Relaxed structures: P-3m1 Er2O2Se(0001) on R-3c Al2O3(0001)

7 cells of Er2O2Se(0001) on 4 of Al2O3(0001), with [5-4-10] along [1-210]; the film is strained by −4.7% and −4.7% in the plane and +3.8% along its normal. The learned potential PET-MAD placed the film on the substrate, for up to three pairs of terminations. DFT then relaxed up to 6 Å on each side of the interface, with the rest of the substrate held and the rest of the film rigid, and the same atoms of each slab alone.

The interface (64 Al, 42 Er, 138 O and 21 Se atoms), relaxed in r2SCAN+rVV10:
265
Lattice="9.4981 0 0 -4.7491 8.2256 0 0 0 51.2" pbc="T T F"
Al 0.001 2.742 6.886
Al 4.75 2.742 6.886
Al -2.374 6.855 6.886
Al 2.375 6.855 6.886
O 3.249 0.062 7.078
O 7.999 0.062 7.078
O 0.804 1.268 7.079
O 5.553 1.268 7.079
O 3.071 2.781 7.078
O 7.82 2.781 7.078
O 0.875 4.175 7.078
O 5.624 4.175 7.078
O -1.571 5.381 7.079
O 3.178 5.381 7.079
O 0.697 6.894 7.078
O 5.446 6.894 7.078
Al 2.375 1.37 7.961
Al 7.124 1.37 7.961
Al 0 5.483 7.961
Al 4.749 5.483 7.961
Al 0 0 8.225
Al 4.749 0 8.225
Al -2.374 4.112 8.225
Al 2.375 4.112 8.225
O 1.637 0.089 9.225
O 6.386 0.089 9.225
O 3.853 1.371 9.226
O 8.602 1.371 9.226
O 1.634 2.649 9.225
O 6.383 2.649 9.225
O -0.737 4.202 9.225
O 4.012 4.202 9.225
O 1.478 5.484 9.226
O 6.227 5.484 9.226
O -0.74 6.762 9.225
O 4.009 6.762 9.225
Al 0 2.741 10.1
Al 4.749 2.741 10.1
Al -2.375 6.854 10.1
Al 2.375 6.854 10.1
Al 2.374 1.371 10.557
Al 7.123 1.371 10.557
Al 0 5.484 10.557
Al 4.749 5.484 10.557
O 0.727 1.482 11.402
O 5.476 1.482 11.402
O -1.454 2.742 11.402
O 3.295 2.742 11.402
O 0.727 4.001 11.402
O 5.476 4.001 11.402
O -1.647 5.595 11.402
O 3.102 5.595 11.402
O -3.829 6.855 11.402
O 0.92 6.855 11.402
O -1.647 8.114 11.402
O 3.102 8.114 11.402
Al 0 0 12.24
Al 4.749 0 12.24
Al -2.375 4.113 12.24
Al 2.375 4.113 12.24
Al 0 2.742 12.723
Al 4.749 2.742 12.723
Al -2.375 6.855 12.723
Al 2.374 6.855 12.723
O 1.454 0 13.561
O 6.203 0 13.561
O -0.727 1.26 13.561
O 4.022 1.26 13.561
O 1.647 2.853 13.561
O 6.396 2.853 13.561
O -0.92 4.113 13.561
O 3.829 4.113 13.561
O -3.102 5.372 13.561
O 1.647 5.372 13.561
O -0.727 6.966 13.561
O 4.022 6.966 13.561
Al 2.374 1.371 14.399
Al 7.124 1.371 14.399
Al 0 5.484 14.399
Al 4.749 5.484 14.399
Al 0 0 14.882
Al 4.749 0 14.882
Al -2.375 4.113 14.882
Al 2.375 4.113 14.882
O 3.102 0.111 15.72
O 7.851 0.111 15.72
O 0.92 1.371 15.72
O 5.669 1.371 15.72
O 3.102 2.631 15.72
O 7.851 2.631 15.72
O 0.727 4.224 15.72
O 5.476 4.224 15.72
O -1.454 5.484 15.72
O 3.295 5.484 15.72
O 0.727 6.743 15.72
O 5.476 6.743 15.72
Al 0 2.742 16.558
Al 4.749 2.742 16.558
Al -2.375 6.855 16.558
Al 2.374 6.855 16.558
Al 2.374 1.371 17.041
Al 7.124 1.371 17.041
Al 0 5.484 17.041
Al 4.749 5.484 17.041
O -0.727 1.482 17.878
O 4.022 1.482 17.878
O 1.454 2.742 17.878
O 6.203 2.742 17.878
O -0.727 4.001 17.878
O 4.022 4.001 17.878
O -3.102 5.595 17.878
O 1.647 5.595 17.878
O -0.92 6.855 17.878
O 3.829 6.855 17.878
O -3.102 8.114 17.878
O 1.647 8.114 17.878
Al 0.003 0.003 18.715
Al -2.336 4.113 18.749
Al -0.014 8.203 18.733
Al 2.353 4.143 18.761
Al 4.753 2.735 19.025
Al 0.015 2.745 19.232
Al -2.372 6.847 19.227
Al 2.356 6.851 19.219
O 3.273 0.017 20.03
O 0.743 1.266 20.038
O 7.849 2.837 20.038
O 5.469 6.931 20.041
O 3.27 8.22 20.049
O 5.465 1.359 20.055
O 3.238 2.815 20.139
O 5.572 4.03 20.117
O 0.936 4.122 20.084
O -1.659 5.345 20.093
O 3.111 5.378 20.055
O 0.7 6.96 20.065
Al 7.161 1.356 21.008
Al 4.738 5.525 21.015
Al 2.346 1.356 21.111
Al -0.019 5.468 21.207
Al 9.494 0.002 21.318
Al -0.088 8.144 21.325
Al -2.293 4.074 21.41
Al 2.335 4.187 21.439
Al 4.719 2.752 21.457
O 6.346 2.633 22.134
O 1.561 0.108 22.16
O 6.264 0.108 22.16
O 3.961 1.348 22.169
O 8.599 1.292 22.2
O 1.691 2.711 22.204
O 4.017 4.201 22.192
O 6.248 5.389 22.236
O -0.844 6.806 22.246
O 4.064 6.787 22.234
O -0.741 4.086 22.287
O 1.529 5.549 22.263
Al 0.078 2.607 22.845
Al -2.51 6.896 22.822
Al 2.416 6.967 22.777
Er 5.777 1.31 24.072
Er 5.026 4.91 24.189
O -3.306 6.882 24.468
O 2.494 7.609 24.461
O 0.2 2.22 24.599
O 6.335 3.319 24.661
O 3.846 0.888 24.842
O 3.008 4.434 24.767
O -0.339 5.608 25.01
Er 9.195 0.134 25.454
Er 2.57 2.495 25.534
Er -1.22 3.73 25.606
Er 1.688 5.874 25.695
Er -1.496 7.226 25.776
Se 7.78 1.617 27.323
Se 3.854 6.378 27.349
Se 1.663 0.536 27.412
Se 4.445 2.856 27.494
Se 1.005 3.936 27.476
Se -2.423 5.231 27.512
Se 0.468 7.596 27.541
Er 6.452 3.237 29.438
Er 3.093 4.399 29.438
Er 3.776 0.91 29.452
Er 0.353 2.067 29.493
Er -0.318 5.599 29.462
Er -3.703 6.758 29.488
Er 2.408 7.931 29.473
O 9.185 0.106 30.081
O 5.793 1.281 30.081
O 2.401 2.456 30.081
O -0.992 3.631 30.081
O 5.114 4.806 30.081
O 1.722 5.981 30.081
O -1.67 7.156 30.081
O 3.758 0.888 31.772
O 0.366 2.063 31.772
O 6.472 3.239 31.772
O 3.079 4.414 31.772
O -0.313 5.589 31.772
O -3.705 6.764 31.772
O 2.401 7.939 31.772
Er 9.186 0.105 32.393
Er 5.793 1.28 32.393
Er 2.401 2.455 32.393
Er -0.991 3.63 32.393
Er 5.115 4.806 32.393
Er 1.723 5.981 32.393
Er -1.67 7.156 32.393
Se 1.722 0.498 34.409
Se 7.828 1.673 34.409
Se 4.436 2.848 34.409
Se 1.044 4.023 34.409
Se -2.348 5.198 34.409
Se 3.758 6.373 34.409
Se 0.365 7.548 34.409
Er 3.758 0.889 36.426
Er 0.365 2.064 36.426
Er 6.471 3.239 36.426
Er 3.079 4.414 36.426
Er -0.313 5.589 36.426
Er -3.705 6.764 36.426
Er 2.401 7.94 36.426
O 9.185 0.106 37.046
O 5.793 1.281 37.046
O 2.401 2.456 37.046
O -0.992 3.631 37.046
O 5.114 4.806 37.046
O 1.722 5.981 37.046
O -1.67 7.156 37.046
O 3.758 0.888 38.738
O 0.366 2.063 38.738
O 6.472 3.239 38.738
O 3.079 4.414 38.738
O -0.313 5.589 38.738
O -3.705 6.764 38.738
O 2.401 7.939 38.738
Er 9.184 0.104 39.394
Er 5.792 1.279 39.394
Er 2.399 2.454 39.394
Er -0.993 3.629 39.394
Er 5.113 4.804 39.394
Er 1.721 5.979 39.394
Er -1.671 7.154 39.394
Se 1.723 0.497 41.438
Se 7.829 1.672 41.438
Se 4.437 2.847 41.438
Se 1.045 4.022 41.438
Se -2.347 5.197 41.438
Se 3.759 6.372 41.438
Se 0.366 7.548 41.438
Er 3.757 0.889 43.487
Er 0.364 2.064 43.487
Er 6.47 3.239 43.487
Er 3.078 4.414 43.487
Er -0.314 5.589 43.487
Er -3.706 6.764 43.487
Er 2.4 7.939 43.487
O 9.184 0.106 44.158
O 5.792 1.281 44.158
O 2.4 2.457 44.158
O -0.992 3.632 44.158
O 5.114 4.807 44.158
O 1.722 5.982 44.158
O -1.671 7.157 44.158

The strained slab of P-3m1 Er2O2Se(0001) alone (42 Er, 42 O and 21 Se atoms), relaxed in r2SCAN+rVV10:
105
Lattice="9.4981 0 0 -4.7491 8.2256 0 0 0 33.6" pbc="T T F"
O 3.75 0.881 7.198
O 0.357 2.056 7.198
O 6.463 3.231 7.198
O 3.071 4.406 7.198
O -0.321 5.581 7.198
O -3.713 6.756 7.198
O 2.393 7.931 7.198
Er 9.177 0.097 7.846
Er 5.785 1.272 7.846
Er 2.393 2.448 7.846
Er -0.999 3.623 7.846
Er 5.107 4.798 7.846
Er 1.714 5.973 7.846
Er -1.678 7.148 7.846
Se 1.714 0.489 9.847
Se 7.82 1.664 9.847
Se 4.428 2.84 9.847
Se 1.035 4.014 9.847
Se -2.357 5.19 9.847
Se 3.749 6.365 9.847
Se 0.357 7.54 9.847
Er 3.749 0.881 11.854
Er 0.357 2.056 11.854
Er 6.463 3.231 11.854
Er 3.071 4.406 11.854
Er -0.322 5.582 11.854
Er -3.714 6.757 11.854
Er 2.392 7.932 11.854
O 9.177 0.098 12.472
O 5.784 1.273 12.472
O 2.392 2.448 12.472
O -1 3.623 12.472
O 5.106 4.798 12.472
O 1.714 5.973 12.472
O -1.678 7.148 12.472
O 3.75 0.88 14.163
O 0.357 2.055 14.163
O 6.463 3.23 14.163
O 3.071 4.406 14.163
O -0.321 5.581 14.163
O -3.713 6.756 14.163
O 2.393 7.931 14.163
Er 9.177 0.097 14.784
Er 5.785 1.272 14.784
Er 2.393 2.447 14.784
Er -1 3.623 14.784
Er 5.106 4.798 14.784
Er 1.714 5.973 14.784
Er -1.678 7.148 14.784
Se 1.714 0.49 16.8
Se 7.82 1.665 16.8
Se 4.428 2.84 16.8
Se 1.036 4.015 16.8
Se -2.357 5.19 16.8
Se 3.749 6.365 16.8
Se 0.357 7.54 16.8
Er 3.749 0.881 18.817
Er 0.357 2.056 18.817
Er 6.463 3.231 18.817
Er 3.071 4.406 18.817
Er -0.321 5.581 18.817
Er -3.713 6.756 18.817
Er 2.392 7.932 18.817
O 9.177 0.098 19.437
O 5.784 1.273 19.437
O 2.392 2.448 19.437
O -1 3.623 19.437
O 5.106 4.798 19.437
O 1.714 5.973 19.437
O -1.678 7.148 19.437
O 3.75 0.88 21.129
O 0.357 2.055 21.129
O 6.463 3.23 21.129
O 3.071 4.406 21.129
O -0.321 5.581 21.129
O -3.713 6.756 21.129
O 2.393 7.931 21.129
Er 9.175 0.096 21.785
Er 5.783 1.271 21.785
Er 2.391 2.446 21.785
Er -1.001 3.621 21.785
Er 5.105 4.796 21.785
Er 1.713 5.971 21.785
Er -1.68 7.146 21.785
Se 1.715 0.489 23.829
Se 7.821 1.664 23.829
Se 4.429 2.839 23.829
Se 1.036 4.014 23.829
Se -2.356 5.189 23.829
Se 3.75 6.364 23.829
Se 0.358 7.54 23.829
Er 3.748 0.881 25.878
Er 0.356 2.056 25.878
Er 6.462 3.231 25.878
Er 3.07 4.406 25.878
Er -0.323 5.581 25.878
Er -3.715 6.756 25.878
Er 2.391 7.931 25.878
O 9.176 0.098 26.549
O 5.784 1.273 26.549
O 2.392 2.448 26.549
O -1.001 3.624 26.549
O 5.105 4.799 26.549
O 1.713 5.974 26.549
O -1.679 7.149 26.549
